Relaxed structures: amorphous Al46Hf27Y27 oxynitride with 46% N

A learned potential made each cell by melting and quenching, and DFT then relaxed it at 0 K.

A cell of the glass, with its volume free (Al20Hf11N26O31Y12), relaxed in r2SCAN+rVV10:
100
Lattice="10.9169 0 0 0 10.9169 0 0 0 10.9169" pbc="T T T"
Hf 1.334 3.727 0.158
Al 2.829 10.162 0.225
O 2.488 8.375 0.352
Al 4.271 2.768 0.585
O 10.853 8.687 0.637
Hf 8.782 8.25 0.839
Al 0.086 10.472 0.837
O 4.783 6.36 0.867
N 1.398 5.899 1.113
N 9.175 6.337 1.083
Y 4.891 8.518 1.168
Al 3.275 5.514 1.276
Al 1.197 7.697 1.437
O 5.803 3.487 1.532
O 6.957 7.925 1.533
Y 6.917 5.682 1.676
N 5.958 10.645 1.665
Y 9.355 1.902 1.796
N 3.4 1.949 1.959
N 0.568 3.112 1.961
O 3.133 10.255 2.005
Hf 10.501 5.026 2.051
N 0.256 0.357 2.485
Al 4.455 0.481 2.521
O 8.976 9.409 2.639
Al 1.612 1.74 2.684
O 8.761 3.999 2.684
Al 7.365 10.311 2.857
O 3.682 5.191 2.999
N 4.107 8.187 3.202
N 0.937 8.343 3.19
O 8.032 0.988 3.305
Al 2.609 9.194 3.392
Y 4.679 3.239 3.504
Al 10.576 9.824 3.465
O 6.78 5.782 3.844
O 0.366 5.431 3.927
Al 4.203 6.619 4.082
N 4.806 0.838 4.317
N 1.875 2.152 4.522
Al 0.995 7.007 4.476
O 6.856 9.671 4.475
Hf 8.049 4.244 4.564
Hf 1.928 4.231 4.875
O 6.284 3.302 4.999
O 2.596 6.445 5.012
Hf 4.843 9.41 5.135
N 2.719 9.819 5.11
O 10.557 10.21 5.186
Y 7.01 1.109 5.301
Y 7.42 7.534 5.291
O 3.878 4.184 5.447
N 5.245 7.41 5.513
N 8.924 2.731 5.613
O 8.799 5.779 5.637
Hf 3.17 0.926 5.744
Y 10.758 1.521 5.704
O 0.282 7.409 6.032
Hf 1.053 9.354 6.523
Al 5.239 3.432 6.61
N 0.996 4.189 6.611
O 1.421 0.504 6.943
Hf 10.328 5.465 6.952
Y 3.828 6.651 7.006
N 4.915 10.357 7.008
N 3.913 2.159 7.229
O 8.06 8.427 7.297
N 6.672 2.319 7.381
Al 8.486 2.717 7.462
O 4.898 4.777 7.728
O 2.723 8.578 7.799
O 9.055 4.301 8.108
N 9.423 1.326 8.167
Y 2.67 3.759 8.204
Hf 5.356 1.106 8.292
Al 9.52 8.239 8.338
N 0.085 9.292 8.319
Al 4.278 9.275 8.473
O 2.619 5.938 8.729
N 10.295 6.568 8.669
Al 6.969 8.825 8.741
N 5.391 7.82 8.783
Y 0.427 0.636 8.904
O 1.318 2.629 9.447
Y 1.375 7.578 9.355
N 6.97 10.611 9.403
Al 8.46 0.772 9.658
Y 5.136 5.743 9.672
O 8.355 8.141 9.779
Hf 9.036 5.382 9.92
N 4.255 10.25 10.078
N 5.363 1.96 10.284
N 7.091 4.865 10.374
O 1.408 0.086 10.787
Al 5.805 0.17 10.79
Al 6.71 3.127 10.841
O 9.626 0.128 10.888
O 8.093 2.087 10.885
N 3.36 4.203 10.854
O 10.27 4.215 10.894

A cell of the glass, with its volume free (Al19Hf12N26O30Y11), relaxed in r2SCAN+rVV10:
98
Lattice="10.7742 0 0 0 10.7742 0 0 0 10.7742" pbc="T T T"
O 2.064 1.402 0.244
Hf 8.09 1.808 0.172
Hf 8.866 9.047 0.423
Al 3.532 0.181 0.5
N 8.865 4.007 0.476
Al 9.671 5.718 0.614
N 2.509 9.389 0.605
Al 6.871 6.999 0.652
N 3.509 4.602 1.063
O 6.139 5.491 1.123
N 7.919 0.01 1.249
Al 0.506 1.738 1.17
Al 0.807 9.734 1.157
Hf 5.959 9.772 1.314
O 6.643 2.692 1.355
Al 7.354 4.278 1.462
Hf 1.703 5.106 1.642
Y 4.495 2.717 1.804
O 10.43 8.542 1.83
N 7.408 8.216 1.925
N 4.626 0.347 2.036
O 4.769 8.155 1.967
O 0.522 3.292 2.062
Al 3.043 8.491 2.162
O 10.284 5.739 2.319
N 0.488 0.382 2.426
N 2.338 6.836 2.678
Y 4.657 6.055 2.797
Al 9.697 4.012 2.931
O 8.015 4.665 3.019
O 9.071 2.266 3.24
Y 8.902 0.186 3.374
O 5.297 3.954 3.511
O 3.251 2.055 3.635
Hf 10.302 7.455 3.553
Al 3.776 0.341 3.652
O 2.167 4.446 3.744
N 2.804 9.52 3.718
Al 7.168 8.158 3.787
Al 1.177 10.307 3.93
Y 1.06 2.577 4.309
O 6.926 9.908 4.258
Al 2.093 6.09 4.425
Y 7.263 3.244 4.488
O 5.79 7.361 4.52
O 8.605 7.375 4.474
O 10.51 9.405 4.453
O 10.298 4.136 4.663
Hf 3.898 3.836 5.047
N 0.686 6.964 5.185
N 3.73 5.915 5.311
O 4.436 0.332 5.374
O 1.478 0.501 5.397
Y 3.9 8.305 5.522
Al 6.252 0.125 5.623
N 7.576 1.411 5.918
O 7.756 4.698 5.992
N 2.497 2.813 6.16
O 5.51 3.607 6.243
Al 2.891 1.003 6.425
Y 9.814 5.55 6.368
Y 5.993 6.048 6.431
Hf 0.531 8.709 6.437
O 2.377 9.029 7.017
N 9.958 10.104 7.4
N 6.222 10.276 7.381
O 4.835 7.801 7.49
Al 2.05 3.709 7.635
Hf 8.107 0.352 7.668
Hf 7.186 3.484 7.686
O 0.902 4.985 7.702
N 7.826 7.276 7.666
N 10.764 7.501 8.037
N 3.152 0.718 8.277
N 8.993 4.396 8.299
Al 9.23 8.455 8.264
N 6.308 5.007 8.619
Hf 6.436 8.519 8.588
O 1.149 2.577 8.747
O 3.353 3.778 8.822
Hf 5.211 0.747 8.876
Al 7.952 5.878 8.948
Al 1.039 6.276 8.942
Y 0.526 0.398 8.96
N 7.208 1.746 9.007
Y 3.274 8.702 9.102
O 2.718 6.691 9.297
N 8.119 9.537 9.346
Al 2.846 2.224 9.541
Hf 10.334 3.707 9.631
Y 4.448 5.386 9.912
O 5.681 7.433 10.167
N 5.057 10.024 10.166
O 4.376 1.832 10.443
O 10.667 9.766 10.437
N 10.11 1.736 10.47
N 0.508 5.379 10.522
N 8.499 6.846 10.532

A cell of the glass, with its volume free (Al20Hf11N26O31Y12), relaxed in r2SCAN+rVV10:
100
Lattice="10.7445 0 0 0 10.7445 0 0 0 10.7445" pbc="T T T"
Hf 8.478 3.924 0.144
O 6.211 0.307 0.212
N 2.047 4.596 0.172
O 1.676 1.702 0.3
N 3.961 8.969 0.336
N 4.39 5.864 0.369
Al 2.061 9.084 0.359
O 4.634 2.873 0.606
N 9.635 8.002 0.586
Y 3.836 0.764 0.892
Y 0.415 6.148 0.876
O 10.421 3.839 1.146
O 10.021 0.009 1.199
O 7.314 2.762 1.156
Al 6.127 5.906 1.222
O 1.946 7.603 1.267
Y 6.235 9.146 1.309
N 8.091 5.695 1.436
Al 3.781 7.288 1.352
Al 0.823 0.802 1.569
Hf 3.446 4.229 1.667
O 1.963 10.224 1.792
Y 8.27 1.045 2.134
Al 5.767 2.88 2.123
O 5.507 7.33 2.236
O 5.496 4.62 2.413
Y 10.047 8.827 2.576
O 7.833 9.731 2.675
Al 0.165 3.464 2.847
O 4.676 10.187 2.798
N 3.928 2.146 2.909
N 0.663 1.714 3.119
O 6.469 1.686 3.218
N 1.89 4.171 3.207
O 3.199 6.722 3.156
N 0.091 6.439 3.283
Hf 8.774 5.821 3.4
Y 2.844 9.02 3.612
O 9.322 3.77 3.726
Al 5.04 0.865 3.825
Al 2.333 2.413 3.796
Al 1.762 5.845 3.937
O 8.814 0.942 4.242
N 8.931 7.878 4.279
Y 5.238 6.725 4.369
O 0.762 9.254 4.437
O 7.282 5.732 4.702
Al 8.593 2.584 4.926
Hf 7.873 9.557 4.865
Y 0.166 0.791 5.318
O 4.377 5.023 5.39
Hf 10.647 7.546 5.38
N 3.923 8.354 5.409
N 5.427 0.282 5.568
N 2.124 2.079 5.577
O 7.005 3.003 5.631
N 6.65 8.169 5.727
N 1.579 6.16 5.824
Al 5.674 4.123 6.106
Al 7.662 6.68 6.3
Al 5.321 9.283 6.294
N 9.545 2.387 6.465
Y 2.717 4.083 6.546
O 9.43 6.116 6.533
Al 6.212 1.619 6.62
N 8.876 10.031 6.557
Y 3.333 0.956 7.014
N 4.744 2.758 7.001
Hf 2.854 7.618 7.038
O 6.622 5.315 7.074
O 0.57 8.176 7.247
O 0.595 0.467 7.552
Y 8.444 3.916 7.736
N 2.877 9.574 7.697
Al 7.864 9.118 7.877
Hf 9.379 1.038 8.026
Hf 0.371 6.036 8.063
O 7.695 7.342 8.123
N 6.089 9.789 8.112
N 7.175 1.75 8.213
O 1.076 4.118 8.209
O 4.561 7.545 8.194
Al 1.106 9.646 8.191
O 4.238 4.865 8.577
Hf 5.977 6.218 8.886
N 1.999 6.731 8.91
Hf 4.345 9.488 9.104
Y 5.336 2.941 9.235
Al 6.913 0.267 9.315
O 4.057 0.846 9.296
N 8.563 10.152 9.344
N 9.561 2.705 9.501
N 7.021 4.583 9.645
O 9.754 5.714 9.69
Al 3.123 5.578 9.768
N 0.869 9.654 9.937
Hf 0.769 3.185 10.092
Al 9.897 9.608 10.467
Al 8.467 6.838 10.629
O 6.717 7.283 10.585

A cell of the glass, with its volume free (Al19Hf12N26O30Y11), relaxed in r2SCAN+rVV10:
98
Lattice="10.7949 0 0 0 10.7949 0 0 0 10.7949" pbc="T T T"
O 2.822 5.042 0.153
Y 6.848 6.006 0.202
Y 5.844 1.489 0.616
Al 3.612 6.588 0.605
N 2.258 10.299 0.581
N 8.085 0.82 0.787
Hf 1.751 1.953 0.885
O 6.953 8.258 0.991
N 0.469 3.592 1.122
N 8.148 4.456 1.214
Al 0.608 9.945 1.278
O 1.966 6.957 1.403
O 5.03 10.083 1.49
Al 1.629 4.979 1.724
N 5.055 6.413 1.689
Y 8.518 9.609 1.651
O 0.259 0.806 1.818
Al 3.344 10.355 2.028
Y 9.468 2.248 2.07
O 3.18 1.31 2.481
N 6.343 2.151 2.842
O 0.388 5.846 2.891
Y 5.538 8.405 2.897
N 10.767 9.138 2.852
N 2.993 4.425 2.988
Hf 7.274 4.051 3.073
Al 4.479 5.59 3.211
O 3.025 8.984 3.154
Hf 1.296 7.691 3.284
Hf 4.299 2.653 3.667
N 7.44 9.62 3.668
O 9.783 1.132 4.098
N 8.896 3.549 4.113
N 5.553 4.39 4.134
Al 10.768 10.483 4.16
Hf 6.828 0.712 4.288
O 7.922 6.153 4.25
Hf 10.024 5.308 4.507
N 4.917 6.963 4.478
O 4.89 0.392 4.579
Al 2.297 4.237 4.723
O 0.102 7.261 5.044
N 0.574 3.954 5.114
Y 8.473 8.248 5.116
O 1.414 10.655 5.108
Al 10.16 2.571 5.156
N 3.279 2.764 5.368
Hf 6.28 5.782 5.494
O 2.568 5.788 5.609
O 9.937 9.757 5.617
Hf 3.264 10.7 5.683
Al 3.743 7.1 5.83
N 7.285 1.392 6.178
N 3.202 8.78 6.358
Y 0.882 8.681 6.749
O 7.277 9.5 6.73
Hf 8.889 0.247 6.767
O 9.585 5.171 6.771
O 7.601 6.958 6.793
N 9.98 1.962 6.885
O 6.349 4.396 7.007
Al 3.062 2.67 7.169
Y 1.024 5.251 7.337
N 4.983 6.733 7.295
N 3.563 0.896 7.502
Y 8.117 3.294 7.586
Al 6.47 8.122 7.601
Y 5.829 0.494 7.754
O 1.489 3.212 7.815
Al 8.94 6.397 7.888
O 2.11 7.077 8.023
Al 5.174 5.076 8.1
O 3.785 3.995 8.151
N 10.023 7.833 8.159
Al 3.734 7.956 8.167
O 5.15 9.158 8.244
Al 0.153 2.293 8.452
O 1.468 9.698 8.67
N 9.148 10.695 8.8
O 6.916 1.871 9.13
O 8.288 5.495 9.272
O 7.271 8.252 9.279
Al 9.001 8.865 9.264
Hf 2.941 0.371 9.505
N 9.471 2.836 9.466
Al 0.111 10.507 9.513
O 0.284 5.577 9.555
N 0.998 1.282 9.75
O 5.037 0.093 9.9
Al 8.459 1.315 9.867
O 5.348 4.843 9.86
Y 1.109 7.571 9.914
Al 3.764 3.906 9.98
N 3.873 7.832 10.074
Hf 5.502 9.008 10.403
N 3.554 2.209 10.563
Hf 9.754 4.462 10.559
N 10.273 9.198 10.755

A cell of the glass, with its volume free (Al20Hf11N26O31Y12), relaxed in r2SCAN+rVV10:
100
Lattice="10.9182 0 0 0 10.9182 0 0 0 10.9182" pbc="T T T"
Al 3.51 3.659 0.173
Y 8.553 7.842 0.232
Al 6.319 2.465 0.412
Y 1.324 8.965 0.374
N 5.277 3.94 0.624
N 10.632 2.176 0.774
N 8.013 3.038 0.946
N 4.544 6.636 0.867
O 2.222 0.041 1.06
O 5.591 1.135 1.248
N 9.57 5.874 1.157
N 2.012 4.095 1.356
O 4.865 9.77 1.679
Al 5.43 5.29 1.834
Hf 2.458 6.078 1.783
N 10.636 8.566 1.825
Hf 6.814 10.453 1.807
Al 9.196 2.018 2.024
Al 8.629 4.542 2.022
Al 4.495 8.128 1.966
Al 0.701 2.991 2.224
O 7.722 8.607 2.213
O 2.75 8.181 2.28
Al 10.402 6.815 2.531
N 8.516 0.461 2.721
N 7.048 5.281 2.842
Y 3.819 0.922 2.914
N 9.917 3.463 3.074
O 4.09 5.494 3.157
O 1.071 6.269 3.219
Hf 9.511 9.551 3.168
O 5.476 7.765 3.391
N 1.73 2.057 3.497
O 5.842 0.112 3.843
Hf 7.499 7.222 3.758
O 4.64 2.754 3.933
N 9.507 7.391 4.097
Y 1.655 8.307 4.15
Y 2.877 3.87 4.294
O 2.932 10.503 4.425
Al 4.769 6.545 4.553
Y 6.284 3.974 4.705
N 0.015 9.842 4.677
Hf 1.155 0.625 4.873
O 7.979 2.682 4.947
Al 9.692 3.224 4.911
Hf 7.447 0.6 4.96
N 7.938 9.443 4.967
O 3.735 7.811 5.156
O 6.447 6.42 5.342
O 4.361 5.034 5.547
O 10.554 1.833 5.633
Y 4.878 9.868 5.559
Hf 9.543 8.665 5.957
O 1.567 6.837 6.069
N 10.348 4.27 6.329
N 6.343 0.826 6.62
O 2.059 3.951 6.558
Al 0.913 5.327 6.637
O 1.587 0.921 6.84
Al 2.999 7.654 6.761
Al 0.56 2.636 7.033
N 3.163 9.435 7.147
N 9.125 6.948 7.267
Y 6.815 7.049 7.539
O 0.374 8.932 7.459
Hf 4.246 4.819 7.554
O 5.966 9.01 7.582
O 8.978 9.822 7.598
O 4.155 2.696 7.733
Al 9.521 5.154 7.704
Al 1.698 10.268 7.728
O 6.21 4.833 7.804
N 4.139 6.857 7.931
Al 5.527 1.656 8.085
O 0.385 5.883 8.323
Al 10.565 7.511 8.3
Al 4.429 9.273 8.426
Y 7.316 10.645 8.707
O 4.944 0.072 8.839
Al 2.712 2.899 8.81
N 0.845 2.721 8.887
Al 10.264 10.058 8.863
N 9.118 4.273 9.246
N 3.213 4.642 9.446
N 1.077 10.502 9.432
O 9.358 0.527 9.492
N 6.819 2.11 9.504
O 7.194 6.861 9.73
O 10.176 8.436 9.764
Y 6.968 4.742 9.875
Hf 3.552 6.717 9.974
O 3.709 8.833 9.996
Hf 9.001 2.411 10.057
N 3.156 2.007 10.366
Y 0.417 4.828 10.382
Hf 1.209 1.294 10.53
Y 4.131 0.011 10.827
N 1.731 6.733 10.885
O 7.262 9.905 10.851

A cell of the glass, with its volume free (Al19Hf12N26O30Y11), relaxed in r2SCAN+rVV10:
98
Lattice="10.8307 0 0 0 10.8307 0 0 0 10.8307" pbc="T T T"
Hf 7.079 6.068 0.019
Y 0.304 6.305 0.094
Y 5.112 9.203 0.118
Hf 7.411 1.266 0.28
O 0.197 4.055 0.505
N 2.773 9.801 0.527
Y 8.829 9.16 0.656
O 3.077 1.882 0.79
N 8.96 5.915 0.955
Y 2.334 3.904 1.184
O 2.595 6.103 1.216
N 7.597 3.068 1.332
Al 10.567 0.938 1.447
N 8.809 0.427 1.537
N 5.807 0.525 1.472
Hf 9.426 3.874 1.786
Al 4.343 1.58 1.983
O 6.157 5.622 2.031
N 0.221 7.29 2.288
O 4.474 3.413 2.371
Al 6.286 3.858 2.356
O 5.205 8.547 2.37
Al 2.478 10.048 2.354
N 0.693 10.592 2.542
N 10.48 2.351 2.83
Hf 9.133 6.68 2.781
Al 5.399 10.219 2.993
Al 5.569 6.952 3.105
Hf 2.018 6.646 3.163
O 9.206 8.824 3.238
N 3.751 0.376 3.319
Al 0.235 8.926 3.285
Y 7.917 1.304 3.418
O 2.076 4.452 3.362
N 9.316 4.896 3.62
N 2.229 8.65 3.581
Al 3.811 4.447 3.786
O 7.243 7.175 3.871
N 6.667 3.166 4.021
N 4.19 6.221 4.138
Hf 0.319 0.998 4.193
N 6.734 10.254 4.209
Al 7.863 8.78 4.389
Y 0.228 4.26 5.017
O 9.366 0.785 5.115
Al 3.309 0.861 5.093
O 1.068 6.286 5.107
O 4.061 3.539 5.197
O 0.289 9.497 5.215
Y 7.481 5.021 5.265
Al 2.067 8.915 5.346
Al 5.628 2.742 5.441
N 1.671 1.724 5.533
Al 6.759 10.179 6.041
O 4.729 1.31 6.097
Al 4.257 6.492 6.095
N 8.253 8.982 6.193
O 2.727 10.353 6.162
Al 9.678 10.142 6.254
O 2.974 7.838 6.438
O 9.174 4.533 6.526
N 6.017 6.271 6.607
N 6.617 3.357 6.836
O 5.513 9.29 6.83
O 7.199 0.68 7.003
Y 2.955 3.332 7.092
Al 1.387 0.498 7.304
N 0.896 4.118 7.297
Y 8.635 2.219 7.387
Y 1.283 6.308 7.409
N 10.37 0.332 7.631
N 3.576 5.525 7.631
Hf 3.834 9.297 7.9
Y 6.885 7.829 8.006
Hf 5.659 1.483 8.135
Hf 5.799 4.759 8.085
Al 9.127 5.046 8.28
O 1.932 1.84 8.482
O 4.515 3.024 8.589
N 1.976 10.074 8.661
O 10.401 6.106 8.822
N 7.525 5.676 8.867
O 9.491 3.437 9
N 4.646 0.037 9.224
Hf 0.639 3.329 9.177
N 4.544 7.919 9.165
O 7.137 2.084 9.28
Al 10.243 10.749 9.431
Hf 3.548 6.148 9.639
O 1.807 7.324 9.587
O 2.135 4.536 9.86
O 8.515 10.669 9.869
Hf 2.855 0.645 10.008
Al 1.634 8.999 10.103
O 5.229 5.24 10.204
O 10.698 9.168 10.312
O 0.27 1.162 10.537
N 7.073 8.051 10.655
